Relaxed point defects in Li2Ga2HgZnS6 (C2)

Each is one defect in a periodic cell, named by the atoms that it adds and removes. Nearby atoms may have rearranged, and its site needn't be the most stable one. Unless it was free, the lattice is the bulk crystal's, which may come from another functional.

One S vacancy (Ga8Hg4Li8S23Zn4, charge +2), relaxed in r2SCAN:
47
Lattice="-2.8476 -7.949 5.5281 2.8476 -7.949 -5.5281 11.3347 0 0.0113" pbc="T T T"
S 12.695 -7.917 -4.094
S 6.966 -8.027 -4.02
Ga 6.008 -6.3 -3.151
Li 2.629 -9.489 -2.995
Hg 11.328 -11.816 -2.764
Ga 11.325 -6.748 -2.765
Li 8.534 -9.306 -2.717
S 9.99 -7.971 -1.463
S 9.812 -13.374 -1.375
S 1.278 -5.39 -1.38
S 4.112 -13.374 -1.341
S 6.915 -5.408 -1.327
S 7.196 -10.655 -1.212
S 1.504 -10.509 -1.22
S 4.342 -2.574 -1.179
S 10.029 -2.605 -1.163
Ga 2.84 -11.932 -0.108
Li 5.678 -14.777 -0.026
Li 11.34 -14.687 -0.008
Ga 8.524 -12.08 -0.008
Zn 11.295 -9.159 0.009
Li 8.552 -6.759 -0.025
Ga 11.331 -4.06 0.012
Ga 5.63 -3.986 0.024
Zn 2.771 -1.221 -0.035
Zn 8.5 -1.207 0.01
Li 2.582 -6.573 0.224
Zn 6.028 -9.619 0.432
S 4.143 -10.583 1.215
S 9.792 -10.593 1.162
S 1.359 -2.664 1.196
S 6.984 -2.604 1.199
S 7.182 -13.379 1.342
S 1.522 -13.221 1.316
S 4.408 -5.447 1.31
S 7.064 -7.938 1.447
S 10.038 -5.391 1.362
S 1.287 -8.016 1.494
Hg 5.735 -11.826 2.822
Hg -0.097 -11.651 2.843
Li 2.816 -9.283 2.768
Li 8.518 -9.299 2.776
Ga 5.669 -6.77 2.777
Ga -0.048 -6.748 2.769
Hg 2.828 -3.97 2.754
S 4.322 -8.003 4.047
S -1.392 -7.959 4.081

One S vacancy (Ga8Hg4Li8S23Zn4, charge -2), relaxed in r2SCAN:
47
Lattice="-2.8476 -7.949 5.5281 2.8476 -7.949 -5.5281 11.3347 0 0.0113" pbc="T T T"
S 6.915 -8.126 -4.261
S 12.727 -7.96 -4.081
Li 8.522 -9.347 -2.88
Ga 5.717 -6.798 -2.855
Hg 11.325 -11.704 -2.732
Li 2.808 -9.32 -2.743
Ga 11.399 -6.726 -2.736
Hg 8.508 -4.011 -2.712
Hg 3.268 -2.921 -1.832
S 10.058 -8.062 -1.5
S 4.346 -8.008 -1.503
S 4.107 -13.341 -1.358
S 9.721 -13.329 -1.397
S 7.145 -5.703 -1.426
S 1.327 -5.348 -1.408
S 7.153 -10.584 -1.24
S 10.016 -2.648 -1.21
S 1.548 -10.599 -1.127
Ga 5.634 -3.953 -0.481
Zn 2.469 -1.151 -0.097
Li 5.647 -14.753 -0.032
Ga 8.504 -11.954 -0.001
Zn 5.667 -9.195 -0.028
Li 8.585 -6.921 0.032
Li 2.79 -6.777 -0.024
Ga 11.329 -4.108 -0.047
Zn 8.51 -1.27 0.048
Li -0.054 -14.423 0.146
Ga 2.832 -12.043 0.082
Zn 11.261 -9.286 0.076
S 7.025 -2.709 1.122
S 9.877 -10.721 1.247
S 4.209 -10.61 1.219
S 1.245 -2.683 1.227
S 7.227 -13.395 1.316
S 4.415 -5.458 1.262
S 10.027 -5.402 1.34
S 1.276 -8.015 1.518
S 6.988 -8.039 1.472
S 1.565 -13.201 1.556
Hg 2.931 -3.973 2.642
Li 8.539 -9.363 2.726
Ga 5.61 -6.76 2.725
Li 2.826 -9.361 2.775
Ga -0.062 -6.708 2.777
S 4.305 -8.038 4.074
S -1.603 -7.727 4.06

One S vacancy (Ga8Hg4Li8S23Zn4, charge -1, atomic moments summing to 0.6 μB), loosely relaxed in r2SCAN:
47
Lattice="-2.8476 -7.949 5.5281 2.8476 -7.949 -5.5281 11.3347 0 0.0113" pbc="T T T"
S 6.938 -8.075 -4.222
S 12.693 -7.991 -4.084
Ga 5.665 -6.766 -2.861
Hg 5.753 -11.867 -2.787
Hg 11.302 -11.758 -2.778
Li 2.825 -9.333 -2.78
Li 8.5 -9.329 -2.85
Ga 11.391 -6.736 -2.731
Hg 3.502 -3.1 -1.801
S 4.341 -8.009 -1.51
S 10.015 -8.03 -1.491
S 4.084 -13.341 -1.361
S 9.743 -13.33 -1.38
S 7.053 -5.568 -1.42
S 1.34 -5.343 -1.425
S 1.502 -10.583 -1.188
S 7.191 -10.579 -1.196
S 10.012 -2.646 -1.203
Ga 5.617 -4.122 -0.223
Li 2.771 -6.796 -0.053
Ga 11.343 -4.114 -0.062
Zn 2.549 -1.153 -0.066
Li 5.646 -14.719 -0.032
Ga 2.783 -12.023 0.04
Zn 5.665 -9.186 -0.027
Li 8.543 -6.855 0.012
Zn 8.498 -1.264 0.008
Li -0.039 -14.513 0.117
Ga 8.543 -11.954 0.058
Zn 11.233 -9.277 0.057
S 6.946 -2.697 1.086
S 4.176 -10.602 1.183
S 1.306 -2.694 1.183
S 7.23 -13.391 1.33
S 9.927 -10.723 1.303
S 4.37 -5.472 1.31
S 10.028 -5.397 1.331
S 1.52 -13.198 1.519
S 1.27 -8.009 1.479
S 6.996 -8.016 1.459
Li 8.521 -9.374 2.709
Li 2.856 -9.282 2.696
Hg 5.682 -11.891 2.762
Ga 5.647 -6.766 2.752
Ga -0.053 -6.719 2.757
S -1.535 -7.83 4.04
S 4.297 -8.012 4.069

One Li vacancy (Ga8Hg4Li7S24Zn4, charge -1), relaxed in r2SCAN:
47
Lattice="-2.8476 -7.949 5.5281 2.8476 -7.949 -5.5281 11.3347 0 0.0113" pbc="T T T"
S 7.027 -7.986 -4.072
S 12.696 -7.925 -4.072
Hg 5.671 -11.797 -2.758
Li 2.816 -9.271 -2.798
Li 8.514 -9.312 -2.763
Ga 11.346 -6.774 -2.76
Ga 5.664 -6.726 -2.796
Hg 11.294 -11.898 -2.683
S 4.337 -7.975 -1.469
S 4.132 -13.348 -1.366
S 9.982 -7.981 -1.437
S 1.278 -5.388 -1.362
S 6.943 -5.389 -1.358
S 9.797 -13.407 -1.293
S 1.516 -10.585 -1.203
S 7.189 -10.582 -1.175
S 4.333 -2.632 -1.19
S 10.015 -2.614 -1.172
Li 5.67 -14.71 -0.005
Ga 2.816 -12.026 0.005
Ga 8.521 -12.025 0.002
Zn 5.666 -9.171 0
Zn 11.336 -9.195 0.007
Li 2.841 -6.743 -0.022
Li 8.497 -6.742 0.008
Ga 0.002 -4.044 -0.002
Ga 5.669 -4.031 0.007
Zn 2.806 -1.18 -0.038
Zn 8.524 -1.189 0.049
S 4.156 -10.591 1.183
S 9.83 -10.592 1.21
S 1.33 -2.621 1.183
S 7.015 -2.647 1.207
S 1.534 -13.405 1.295
S 7.202 -13.349 1.365
S 1.36 -7.978 1.431
S 4.391 -5.394 1.361
S 10.059 -5.395 1.362
S 7.002 -7.971 1.46
Hg 0.061 -11.882 2.708
Hg 5.677 -11.796 2.777
Li 2.824 -9.312 2.758
Li 8.515 -9.269 2.787
Ga -0.003 -6.779 2.761
Ga 5.675 -6.732 2.797
S 4.313 -7.995 4.07
S -1.36 -7.931 4.067

One Zn vacancy (Ga8Hg4Li8S24Zn3, charge -2), relaxed in r2SCAN:
47
Lattice="-2.8476 -7.949 5.5281 2.8476 -7.949 -5.5281 11.3347 0 0.0113" pbc="T T T"
S 6.989 -7.997 -4.09
S 12.694 -7.959 -4.059
Li 8.523 -9.269 -2.775
Ga 5.666 -6.739 -2.774
Hg 5.637 -11.849 -2.727
Li 2.796 -9.338 -2.721
Ga 11.267 -6.798 -2.721
Hg 11.446 -11.675 -2.625
S 4.328 -7.972 -1.459
S 9.927 -7.961 -1.495
S 9.77 -13.32 -1.366
S 1.279 -5.391 -1.386
S 4.126 -13.369 -1.314
S 6.953 -5.406 -1.346
S 7.157 -10.57 -1.21
S 4.321 -2.66 -1.194
S 10.03 -2.644 -1.182
S 1.535 -10.51 -1.054
Li 5.663 -14.74 -0.005
Li 11.332 -14.67 0.005
Ga 2.84 -11.972 -0.024
Ga 8.488 -11.972 0.038
Zn 5.664 -9.181 0.005
Li 2.773 -6.779 0.013
Li 8.56 -6.779 -0.014
Ga 5.664 -4.054 0.005
Ga 11.328 -4.101 0.013
Zn 2.802 -1.245 -0.022
Zn 8.526 -1.243 0.031
S 9.803 -10.524 1.072
S 4.182 -10.578 1.225
S 1.307 -2.653 1.194
S 7.012 -2.662 1.205
S 7.195 -13.37 1.316
S 1.558 -13.324 1.375
S 4.374 -5.407 1.353
S 10.039 -5.385 1.399
S 1.399 -7.955 1.49
S 7.006 -7.967 1.459
Hg -0.123 -11.693 2.659
Li 8.534 -9.331 2.714
Ga 0.056 -6.799 2.722
Hg 5.701 -11.848 2.755
Li 2.799 -9.27 2.768
Ga 5.669 -6.737 2.78
S -1.365 -7.964 4.063
S 4.344 -8.002 4.088

One Zn vacancy (Ga8Hg4Li8S24Zn3, charge -1, atomic moments summing to 0.6 μB), relaxed in r2SCAN:
47
Lattice="-2.8476 -7.949 5.5281 2.8476 -7.949 -5.5281 11.3347 0 0.0113" pbc="T T T"
S 7.028 -8.005 -4.061
S 12.676 -7.982 -4.051
Hg 5.643 -11.832 -2.756
Ga 5.674 -6.753 -2.769
Li 2.801 -9.345 -2.714
Li 8.528 -9.344 -2.737
Ga 11.334 -6.739 -2.737
Hg 11.401 -11.667 -2.587
S 4.333 -7.985 -1.463
S 9.92 -7.884 -1.467
S 9.761 -13.357 -1.357
S 1.29 -5.35 -1.395
S 4.141 -13.381 -1.327
S 6.961 -5.415 -1.346
S 7.152 -10.607 -1.19
S 4.332 -2.662 -1.201
S 10.023 -2.622 -1.177
S 1.532 -10.515 -1.046
Li 2.81 -6.736 -0.054
Li 5.668 -14.752 0
Li 11.335 -14.704 0.007
Ga 2.832 -11.999 -0.033
Ga 8.488 -12.013 0.04
Zn 5.666 -9.19 0
Ga 5.668 -4.067 0.005
Ga 11.331 -4.067 0.014
Zn 2.835 -1.241 -0.014
Zn 8.495 -1.244 0.019
Li 8.521 -6.733 0.075
S 9.792 -10.537 1.056
S 4.174 -10.596 1.2
S 7.01 -2.671 1.211
S 1.316 -2.628 1.189
S 4.373 -5.414 1.347
S 1.565 -13.351 1.366
S 7.181 -13.385 1.352
S 1.379 -7.896 1.443
S 10.041 -5.352 1.41
S 6.998 -7.986 1.466
Hg -0.067 -11.655 2.616
Li 2.787 -9.327 2.731
Li 8.534 -9.343 2.715
Ga 0.015 -6.744 2.744
Hg 5.681 -11.81 2.772
Ga 5.655 -6.755 2.773
S -1.343 -7.982 4.054
S 4.305 -8.014 4.061

One Ga vacancy (Ga7Hg4Li8S24Zn4, charge -3), loosely relaxed in r2SCAN:
47
Lattice="-2.8476 -7.949 5.5281 2.8476 -7.949 -5.5281 11.3347 0 0.0113" pbc="T T T"
S 12.673 -7.994 -4.114
S 7.066 -7.933 -4.051
Li 2.898 -9.343 -2.876
Hg 5.567 -11.527 -2.797
Li 8.513 -9.324 -2.752
Ga 5.699 -6.704 -2.755
Ga 11.42 -6.75 -2.732
Hg 2.692 -4.031 -2.509
S 4.341 -7.963 -1.468
S 10.012 -8.031 -1.473
S 4.122 -13.345 -1.37
S 9.786 -13.316 -1.363
S 6.97 -5.363 -1.365
S 1.185 -5.477 -1.296
S 1.494 -10.604 -1.229
S 4.364 -2.623 -1.197
S 7.195 -10.589 -1.143
S 10.04 -2.633 -1.071
Zn 8.53 -1.257 -0.106
Li 11.338 -14.717 0.003
Li 5.667 -14.645 -0.003
Ga 2.819 -12.021 -0.045
Zn -0.002 -9.222 0.002
Zn 5.666 -9.16 0.005
Li 2.764 -6.736 -0.032
Li 8.568 -6.739 0.026
Ga 5.671 -4.046 0.008
Ga 8.518 -12.021 0.059
Zn 2.806 -1.26 0.113
S 1.299 -2.647 1.075
S 4.153 -10.599 1.158
S 9.852 -10.615 1.246
S 6.987 -2.633 1.211
S 10.136 -5.486 1.305
S 7.213 -13.352 1.374
S 1.547 -13.318 1.372
S 4.366 -5.366 1.371
S 1.326 -8.025 1.475
S 6.994 -7.959 1.469
Hg 8.66 -4.031 2.551
Li 2.825 -9.321 2.748
Ga -0.081 -6.747 2.739
Hg 5.785 -11.544 2.816
Ga 5.64 -6.704 2.762
Li 8.439 -9.34 2.872
S -1.331 -8.002 4.115
S 4.27 -7.935 4.052

One Ga vacancy (Ga7Hg4Li8S24Zn4, charge -2, atomic moments summing to 0.7 μB), loosely relaxed in r2SCAN:
47
Lattice="-2.8476 -7.949 5.5281 2.8476 -7.949 -5.5281 11.3347 0 0.0113" pbc="T T T"
S 7.06 -7.951 -4.061
S 12.688 -7.996 -4.091
Li 2.913 -9.366 -2.87
Hg 5.565 -11.504 -2.813
Ga 5.694 -6.734 -2.764
Li 8.513 -9.318 -2.748
Ga 11.408 -6.75 -2.726
Hg 2.731 -4.062 -2.553
S 4.323 -7.953 -1.453
S 10.014 -8.029 -1.467
S 4.137 -13.324 -1.379
S 9.773 -13.334 -1.333
S 1.121 -5.389 -1.311
S 6.965 -5.404 -1.337
S 1.515 -10.599 -1.217
S 4.37 -2.633 -1.208
S 10.002 -2.531 -1.192
S 7.176 -10.566 -1.145
Li 0.015 -14.721 -0.006
Li 5.66 -14.671 -0.011
Ga 2.833 -12.018 -0.031
Zn 0.022 -9.209 -0.005
Zn 5.647 -9.158 0.021
Li 8.566 -6.771 0.041
Li 2.757 -6.671 -0.041
Ga 5.666 -4.043 0.015
Zn 8.482 -1.264 0.014
Ga 8.501 -12.001 0.051
Zn 2.813 -1.266 0.078
S 1.296 -2.663 1.021
S 4.16 -10.6 1.196
S 9.879 -10.623 1.22
S 6.997 -2.661 1.24
S 10.106 -5.434 1.282
S 7.207 -13.361 1.365
S 1.556 -13.334 1.369
S 4.366 -5.361 1.384
S 1.339 -7.972 1.451
S 6.984 -7.983 1.504
Li 2.811 -9.308 2.745
Ga -0.06 -6.692 2.714
Hg 8.637 -4.075 2.65
Hg 5.719 -11.727 2.829
Li 8.578 -9.311 2.797
Ga 5.632 -6.707 2.783
S -1.305 -7.963 4.09
S 4.293 -7.982 4.069

One interstitial S atom (Ga8Hg4Li8S25Zn4, charge -2), loosely relaxed in r2SCAN:
49
Lattice="-2.8476 -7.949 5.5281 2.8476 -7.949 -5.5281 11.3347 0 0.0113" pbc="T T T"
S 7.135 -9.301 -4.437
S 12.864 -8.036 -4.143
S 7.724 -6.728 -3.005
Ga 11.46 -6.819 -2.874
Li 2.939 -9.346 -2.789
Hg 5.5 -11.878 -2.639
Li 8.56 -9.114 -2.587
Hg 8.399 -4.262 -2.621
Ga 5.67 -6.374 -2.278
S 4.102 -2.719 -1.659
S 9.879 -13.354 -1.497
S 4.371 -7.999 -1.42
S 10.255 -7.995 -1.388
S 1.35 -5.473 -1.43
S 4.108 -13.576 -1.289
S 9.992 -2.784 -1.323
S 1.667 -10.714 -1.195
S 7.156 -10.62 -1.207
S 6.552 -4.888 -0.779
Li 8.328 -6.697 -0.379
Zn 2.59 -1.527 -0.377
Li 11.346 -14.708 -0.087
Ga 8.57 -12.049 -0.144
Ga 11.29 -4.195 -0.102
Zn 8.618 -1.276 -0.054
Zn 0.223 -9.261 -0.04
Zn 5.669 -9.273 0.04
Li 2.905 -6.709 0.021
Ga 2.912 -12.141 0.064
Li 5.585 -15.159 0.213
Ga 5.227 -3.352 0.333
S 9.838 -10.565 1.016
S 1.201 -2.798 1.116
S 7.432 -13.437 1.194
S 4.237 -10.731 1.23
S 10.04 -5.574 1.242
S 1.645 -13.574 1.334
S 6.995 -7.936 1.353
S 7.189 -2.405 1.388
S 1.451 -7.996 1.45
S 4.251 -5.288 1.472
Hg -0.115 -12.066 2.398
Li 8.408 -9.391 2.595
Hg 8.679 -3.893 2.599
Li 2.891 -9.387 2.738
Ga -0.01 -6.852 2.701
Ga 5.64 -6.706 2.684
S -1.498 -8.017 3.919
S 4.399 -8.039 4.023

One interstitial S atom (Ga8Hg4Li8S25Zn4, charge -1, atomic moments summing to 0.7 μB), loosely relaxed in r2SCAN:
49
Lattice="-2.8476 -7.949 5.5281 2.8476 -7.949 -5.5281 11.3347 0 0.0113" pbc="T T T"
S 7.261 -9.064 -4.597
S 12.809 -8.013 -4.127
S 7.589 -7.043 -3.15
Li 2.888 -9.338 -2.786
Ga 11.42 -6.826 -2.826
Hg 5.548 -11.87 -2.687
Hg 8.433 -4.251 -2.7
Li 8.6 -9.266 -2.594
Ga 5.611 -6.471 -2.368
S 4.156 -2.738 -1.531
S 9.838 -13.338 -1.424
S 4.309 -8.004 -1.403
S 10.201 -8.024 -1.382
S 1.315 -5.476 -1.395
S 4.112 -13.517 -1.322
S 9.998 -2.745 -1.298
S 1.626 -10.694 -1.19
S 7.137 -10.6 -1.2
S 6.701 -5.028 -0.952
Li 8.365 -6.778 -0.309
Zn 2.58 -1.47 -0.336
Li 11.333 -14.705 -0.063
Ga 8.529 -12.009 -0.081
Ga 11.293 -4.141 -0.077
Zn 8.611 -1.261 -0.065
Li 5.635 -15.003 0.046
Ga 2.895 -12.111 0.045
Zn 0.191 -9.254 -0.01
Zn 5.641 -9.248 0.047
Li 2.88 -6.702 0.041
Ga 5.41 -3.482 0.265
S 9.836 -10.567 1.082
S 1.236 -2.745 1.137
S 4.215 -10.715 1.232
S 1.611 -13.53 1.327
S 7.343 -13.41 1.269
S 10.056 -5.55 1.251
S 7 -7.943 1.366
S 4.343 -5.264 1.412
S 7.196 -2.483 1.356
S 1.444 -8.008 1.471
Hg -0.12 -12.057 2.499
Li 8.411 -9.37 2.634
Ga -0.006 -6.834 2.706
Ga 5.675 -6.699 2.698
Hg 8.663 -3.96 2.667
Li 2.891 -9.375 2.76
S -1.492 -7.992 3.931
S 4.401 -8.011 4.011

One interstitial Hg atom (Ga8Hg5Li8S24Zn4, charge +2), loosely relaxed in r2SCAN:
49
Lattice="-2.8476 -7.949 5.5281 2.8476 -7.949 -5.5281 11.3347 0 0.0113" pbc="T T T"
S 7.119 -7.93 -4.082
S 12.694 -7.897 -4.126
Li 11.452 -9.416 -2.791
Li 8.547 -9.273 -2.805
Ga 5.83 -6.649 -2.797
Ga 11.407 -6.557 -2.752
Hg 5.865 -11.891 -2.711
Hg 3.069 -9.26 -2.704
S 10.138 -7.968 -1.502
S 4.223 -13.335 -1.379
S 1.405 -5.324 -1.383
S 7.087 -5.349 -1.354
S 9.825 -13.404 -1.298
S 4.52 -7.799 -1.33
S 1.473 -10.682 -1.207
S 7.295 -10.524 -1.204
S 4.474 -2.593 -1.169
S 10.122 -2.587 -1.199
Zn 8.531 -1.266 -0.126
Li 0.151 -14.687 -0.036
Li 5.76 -14.68 -0.014
Ga 2.955 -12.021 -0.013
Ga 8.594 -11.939 0
Zn 5.822 -9.192 0.047
Li 8.569 -6.79 -0.041
Li 2.878 -6.655 0.034
Ga 0.078 -4.022 -0.034
Ga 5.764 -4.043 -0.007
Zn 2.968 -1.159 -0.035
Zn 0.083 -9.138 0.08
S 4.235 -10.553 1.137
S 1.532 -2.697 1.134
S 9.922 -10.549 1.203
S 7.13 -2.653 1.223
S 1.641 -13.323 1.346
S 7.281 -13.28 1.333
S 10.191 -5.466 1.283
S 4.503 -5.396 1.343
S 1.479 -7.97 1.443
S 7.128 -7.96 1.477
Hg 0.149 -11.715 2.749
Li 2.92 -9.325 2.737
Hg 8.521 -4.292 2.678
Hg 5.737 -11.735 2.754
Li 8.607 -9.275 2.766
Ga 0.128 -6.765 2.756
Ga 5.731 -6.778 2.755
S -1.244 -7.962 4.048
S 4.352 -7.971 4.045

One interstitial Ga atom (Ga9Hg4Li8S24Zn4, charge +3), loosely relaxed in r2SCAN:
49
Lattice="-2.8476 -7.949 5.5281 2.8476 -7.949 -5.5281 11.3347 0 0.0113" pbc="T T T"
S 7.123 -8.063 -4.107
S 12.637 -8.028 -4.073
Ga 8.563 -9.427 -2.92
Ga 5.635 -6.693 -2.869
Ga 11.286 -6.714 -2.904
Li 2.852 -9.329 -2.834
Hg 11.428 -11.963 -2.662
S 9.845 -8.046 -1.568
S 4.422 -8.046 -1.547
S 9.795 -13.454 -1.44
S 4.153 -13.414 -1.372
S 7.232 -10.594 -1.384
S 1.196 -5.467 -1.425
S 6.98 -5.445 -1.405
S 4.359 -2.718 -1.29
S 1.538 -10.567 -1.238
S 10.005 -2.631 -1.196
Li 7.156 -7.945 -1.087
Li 5.743 -14.756 -0.141
Li 11.316 -14.843 -0.054
Ga 2.822 -12.053 -0.089
Ga 8.57 -12.056 -0.105
Li 2.806 -6.836 -0.147
Ga 5.592 -4.146 -0.064
Ga 0.026 -4.034 -0.053
Zn 2.858 -1.36 -0.126
Zn 8.519 -1.195 -0.072
Zn 11.323 -9.301 0.011
Zn 5.447 -9.287 0.112
Li 8.615 -6.561 0.196
S 9.811 -10.651 1.143
S 1.354 -2.624 1.128
S 1.527 -13.425 1.244
S 7.177 -13.347 1.207
S 4.109 -10.709 1.215
S 6.985 -2.712 1.193
S 7.013 -8.064 1.336
S 1.32 -8.006 1.332
S 4.352 -5.503 1.274
S 10.147 -5.361 1.384
Hg 2.73 -4.047 2.619
Hg -0.052 -11.922 2.728
Hg 5.77 -11.812 2.727
Li 2.768 -9.332 2.67
Li 8.515 -9.347 2.731
Ga 0.044 -6.811 2.722
Ga 5.649 -6.824 2.672
S 4.316 -8.072 3.961
S -1.303 -8.033 4.021

One interstitial Ga atom (Ga9Hg4Li8S24Zn4, charge +1), loosely relaxed in r2SCAN:
49
Lattice="-2.8476 -7.949 5.5281 2.8476 -7.949 -5.5281 11.3347 0 0.0113" pbc="T T T"
S 12.695 -7.945 -4.211
S 6.873 -8.141 -4.008
Li 2.735 -9.343 -2.922
Ga 11.417 -6.667 -2.904
Li 8.815 -9.21 -2.807
Ga 5.629 -6.631 -2.79
Ga 6.081 -9.719 -2.375
S 4.426 -8.138 -1.534
S 10.123 -7.847 -1.53
S 1.31 -5.38 -1.453
S 4.062 -13.45 -1.361
S 9.679 -13.133 -1.334
S 1.495 -10.574 -1.265
S 6.909 -5.441 -1.339
S 9.888 -2.663 -1.331
S 4.368 -2.597 -1.14
S 7.624 -9.832 -0.691
Ga 11.2 -4.101 -0.173
Li 11.257 -14.601 -0.1
Ga 2.824 -11.978 -0.102
Li 2.723 -6.812 -0.074
Zn 2.626 -1.358 -0.142
Zn 8.48 -1.249 -0.071
Li 5.66 -14.713 0.024
Zn 11.353 -9.143 -0.049
Li 8.449 -6.929 -0.037
Ga 5.615 -4.074 0.045
Ga 8.536 -11.79 0.095
Zn 5.641 -9.008 0.411
S 1.091 -2.679 0.987
S 4.103 -10.569 1.159
S 9.992 -5.48 1.245
S 7.007 -2.679 1.164
S 1.545 -13.33 1.298
S 7.207 -13.257 1.268
S 9.958 -10.499 1.302
S 4.299 -5.508 1.271
S 1.344 -7.991 1.437
S 6.98 -7.754 1.706
Hg 5.551 -11.884 2.712
Ga -0.063 -6.782 2.684
Hg 2.711 -4.093 2.676
Hg 8.568 -3.931 2.677
Hg 0.086 -11.777 2.796
Li 2.797 -9.295 2.767
Li 8.461 -9.286 2.774
Ga 5.54 -6.603 2.928
S -1.429 -7.922 4.034
S 4.222 -7.961 4.106

One interstitial Ga atom (Ga9Hg4Li8S24Zn4, charge +2, atomic moments summing to 0.7 μB), relaxed in r2SCAN:
49
Lattice="-2.8476 -7.949 5.5281 2.8476 -7.949 -5.5281 11.3347 0 0.0113" pbc="T T T"
S 7.056 -8.004 -4.117
S 12.661 -8.039 -4.086
Ga 8.6 -9.562 -2.967
Ga 11.317 -6.758 -2.85
Ga 5.561 -6.714 -2.923
Li 2.856 -9.333 -2.824
Hg 11.413 -11.935 -2.694
S 4.407 -8.058 -1.523
S 9.89 -8.015 -1.516
S 6.936 -5.494 -1.462
S 4.135 -13.4 -1.364
S 9.768 -13.409 -1.43
S 1.26 -5.475 -1.414
S 4.362 -2.688 -1.252
S 10.082 -2.65 -1.28
S 1.532 -10.571 -1.24
S 7.076 -10.647 -1.172
Li 7.126 -7.99 -1.187
Li 5.727 -14.751 -0.114
Li 11.288 -14.819 -0.082
Ga 2.796 -12.054 -0.066
Li 2.84 -6.839 -0.099
Ga 5.64 -4.152 -0.097
Ga 0.05 -4.054 -0.069
Zn 2.848 -1.313 -0.088
Zn 8.595 -1.219 -0.141
Ga 8.517 -12.062 -0.044
Zn 11.321 -9.256 -0.013
Zn 5.467 -9.354 0.137
Li 8.623 -6.568 0.142
S 7.184 -2.823 0.982
S 9.812 -10.633 1.134
S 1.347 -2.632 1.133
S 1.445 -13.392 1.237
S 7.193 -13.399 1.271
S 4.057 -10.709 1.267
S 7 -8.019 1.318
S 4.36 -5.449 1.278
S 1.334 -8.016 1.365
S 10.155 -5.369 1.369
Hg 5.734 -11.864 2.746
Li 2.772 -9.314 2.721
Li 8.524 -9.302 2.674
Ga 0.044 -6.799 2.725
Ga 5.647 -6.785 2.662
Hg 2.754 -3.974 2.678
Hg -0.055 -11.843 2.753
S -1.318 -8.023 4.011
S 4.341 -8.043 3.969

S in place of one Li atom (Ga8Hg4Li7S25Zn4, charge +1), loosely relaxed in r2SCAN:
48
Lattice="-2.8476 -7.949 5.5281 2.8476 -7.949 -5.5281 11.3347 0 0.0113" pbc="T T T"
S 12.363 -7.907 -4.155
S 7.102 -7.985 -4.058
Hg 11.573 -11.796 -2.828
Hg 5.664 -11.744 -2.757
Li 8.536 -9.296 -2.752
Li 2.863 -9.21 -2.798
Ga 5.764 -6.728 -2.774
Ga 11.214 -6.532 -2.633
S 10.029 -7.993 -1.459
S 4.361 -7.932 -1.496
S 4.196 -13.319 -1.369
S 1.309 -5.311 -1.38
S 9.543 -13.416 -1.293
S 7.015 -5.437 -1.29
S 1.545 -10.562 -1.182
S 7.208 -10.535 -1.192
S 4.388 -2.685 -1.132
S 9.995 -2.606 -1.132
S 10.563 -14.852 -0.144
Li 2.842 -6.735 -0.079
Zn 8.273 -1.44 -0.066
Li 5.66 -14.681 0.014
Ga 2.907 -12.002 -0.002
Zn 0.027 -9.164 0.021
Zn 5.675 -9.139 -0.032
Ga 5.654 -4.159 0.03
Ga 0.027 -4.01 0.024
Zn 2.914 -1.209 0.009
Li 8.526 -6.807 0.052
Ga 8.422 -11.865 0.158
S 4.181 -10.527 1.164
S 1.327 -2.562 1.194
S 9.862 -10.543 1.26
S 10.129 -5.455 1.34
S 6.958 -2.783 1.315
S 1.684 -13.336 1.36
S 7.126 -13.256 1.412
S 1.438 -7.973 1.382
S 4.309 -5.437 1.372
S 6.993 -7.998 1.497
Hg 0.158 -11.822 2.683
Li 2.758 -9.383 2.734
Ga 5.495 -6.892 2.706
Ga 0.137 -6.769 2.747
Hg 5.547 -11.714 2.849
Li 8.513 -9.245 2.862
S -1.176 -8.011 4.008
S 4.182 -8.057 4.08

S in place of one Li atom (Ga8Hg4Li7S25Zn4, charge +3), loosely relaxed in r2SCAN:
48
Lattice="-2.8476 -7.949 5.5281 2.8476 -7.949 -5.5281 11.3347 0 0.0113" pbc="T T T"
S 7.023 -7.964 -4.08
S 12.903 -8.006 -3.879
Ga 5.665 -6.629 -2.98
Hg 5.717 -11.878 -2.758
Li 8.504 -9.275 -2.765
S 2.848 -9.17 -2.772
Hg 11.322 -11.86 -2.722
Hg 8.52 -4.078 -2.741
Ga 11.357 -6.622 -2.526
S 4.155 -8.016 -1.637
S 10.005 -7.979 -1.45
S 4.115 -13.295 -1.351
S 6.839 -5.495 -1.363
S 9.805 -13.396 -1.333
S 1.36 -5.309 -1.28
S 7.215 -10.622 -1.2
S 10.015 -2.652 -1.239
S 4.399 -2.608 -1.197
S 1.356 -10.548 -1.048
Zn 8.285 -1.556 -0.254
Li 0.105 -14.673 -0.098
Zn 2.938 -1.114 -0.137
Li 5.666 -14.668 0.02
Ga 2.859 -11.962 -0.003
Ga 8.55 -12.024 0.009
Li 8.503 -6.74 -0.013
Ga 5.622 -4.081 0.009
Ga 11.307 -4.013 0.036
Li 2.734 -6.733 0.083
Zn 11.231 -9.065 0.154
Zn 5.852 -9.5 0.259
S 1.493 -2.611 1.066
S 9.776 -10.558 1.222
S 6.96 -2.687 1.224
S 1.475 -13.266 1.291
S 4.16 -10.622 1.281
S 4.359 -5.451 1.342
S 7.336 -13.441 1.381
S 6.994 -7.948 1.418
S 10.042 -5.351 1.367
S 1.336 -7.952 1.505
Hg 0.003 -11.645 2.767
Li 2.841 -9.249 2.788
Li 8.472 -9.25 2.757
Ga 5.66 -6.763 2.77
Ga -0.006 -6.687 2.764
S -1.346 -7.958 4.02
S 4.315 -7.938 4.122
